Relaxed structures from a DFT study of the aqueous cleavage of the Ga-As bond of Ga(OH)2(H2O)-AsH2 (a cluster model of GaAs) by acid hydrolysis with H3O⁺; 6 further explicit waters, hydrolysis

They can include metastable forms and fragments. Learned potentials proposed many of the starting structures.

The reactants' complex (1 As, 1 Ga, 21 H and 10 O atoms, charge +1, singlet), relaxed in B3LYP-D4 in a continuum of water:
33
pbc="F F F"
O 2.06 -1.318 -1.806
Ga 0.735 -0.028 -1.996
O 1.179 1.271 -0.604
O -0.746 -1.025 -1.204
As 0.035 1.136 -3.994
O -0.24 -2.317 1.049
O 1.933 0.377 1.723
O -0.619 -0.181 2.702
O -2.255 1.581 1.443
O -0.66 3.083 -0.178
O -2.929 0.357 -0.89
O 2.413 -2.128 0.686
H 2.848 -1.112 -2.33
H 1.474 0.921 0.304
H -3.719 -0.195 -0.792
H -1.609 -0.508 -1.087
H 1.465 1.572 -4.304
H 0.153 -0.123 -4.849
H 0.489 1.992 -0.443
H 0.748 -2.415 1
H -0.605 -3.211 1.127
H 2.226 -0.534 1.491
H 1.082 0.245 2.2
H -0.596 -1.039 2.21
H -0.778 -0.409 3.631
H -1.706 0.947 1.974
H -2.908 1.956 2.052
H -0.319 3.869 0.275
H -1.263 2.642 0.472
H -2.803 0.799 -0.012
H -0.572 -1.531 -0.354
H 3.103 -2.8 0.787
H 2.385 -1.874 -0.283

The products' complex (1 As, 1 Ga, 21 H and 10 O atoms, charge +1, singlet), relaxed in B3LYP-D4 in a continuum of water:
33
pbc="F F F"
O -0.269 1.416 1.934
Ga 0.4 0.072 0.883
O 2.099 -0.584 1.083
O 0.167 0.577 -0.952
As 2.871 2.831 0.319
O -2.791 1.809 1.135
O -0.07 -3.572 -0.051
O 1.033 -1.186 -2.648
O -3.27 -0.865 1.08
O -2.166 1.582 -1.497
O 2.357 -2.555 -0.707
O -0.744 -1.416 1.212
H 0.286 2.211 1.883
H 2.738 0.142 0.978
H -0.735 0.966 -1.21
H 0.457 -0.107 -1.646
H 3.807 4.014 0.537
H 2.753 3.077 -1.18
H -3.278 2.488 1.625
H -1.87 1.773 1.515
H -3.243 0.125 1.104
H -0.025 -4.348 0.529
H 0.867 -3.367 -0.297
H 1.566 -1.769 -2.052
H 0.326 -1.752 -2.996
H -3.654 -1.091 0.219
H -0.514 -2.282 0.728
H -2.108 2.434 -1.956
H -2.498 1.791 -0.588
H 2.4 -1.835 -0.018
H 3.228 -2.979 -0.734
H 1.622 3.645 0.638
H -1.745 -1.242 1.131

An intermediate (1 As, 1 Ga, 21 H and 10 O atoms, charge +1, singlet), relaxed in B3LYP-D4 in a continuum of water:
33
pbc="F F F"
O -0.645 0.438 2.369
Ga 0.581 0.414 0.964
O 2.433 0.39 1.044
O -0.127 0.597 -0.85
As 0.444 3.134 1.037
O -3.019 0.232 1.144
O 1.82 -2.532 -1.311
O -0.591 -1.637 -2.199
O -2.007 -2.202 0.186
O -2.375 1.927 -0.87
O 3.5 -0.448 -1.285
O 0.515 -1.61 0.852
H -0.591 -0.387 2.876
H 2.793 1.263 1.262
H -0.962 1.166 -0.906
H -0.312 -0.244 -1.367
H -0.863 3.771 1.439
H 1.355 3.867 1.99
H -3.772 0.3 1.749
H -2.196 0.353 1.698
H -2.481 -1.388 0.473
H 2.251 -3.4 -1.325
H 2.54 -1.847 -1.386
H 0.278 -2.086 -2.062
H -0.706 -1.547 -3.157
H -1.787 -2.055 -0.756
H -0.429 -1.905 0.69
H -2.258 2.828 -0.532
H -2.759 1.412 -0.115
H 3.166 -0.101 -0.412
H 4.44 -0.637 -1.145
H 0.719 3.942 -0.207
H 1.047 -2.01 0.11

A reactant or product on its own (15 H and 7 O atoms, charge +1, singlet), relaxed in B3LYP-D4 in a continuum of water:
22
pbc="F F F"
O 0.03 1.438 1.328
O 1.741 1.458 -0.778
O 1.425 -2.434 0.166
O 0.973 -0.938 2.361
O -2.428 0.941 0.191
O -1.599 -0.681 -1.884
O 0.959 -0.791 -1.729
H -0.884 1.318 0.971
H -0.018 2.193 1.934
H 1.134 1.571 -0.002
H 1.564 2.211 -1.363
H 1.278 -1.919 1.007
H 2.35 -2.723 0.192
H 0.299 -1.311 2.949
H 0.6 -0.078 2.05
H -3.042 0.482 0.788
H -2.907 1.737 -0.093
H -1.921 -0.308 -2.72
H -1.944 -0.082 -1.176
H 1.284 0.126 -1.396
H 1.17 -1.473 -0.98
H -0.063 -0.737 -1.816
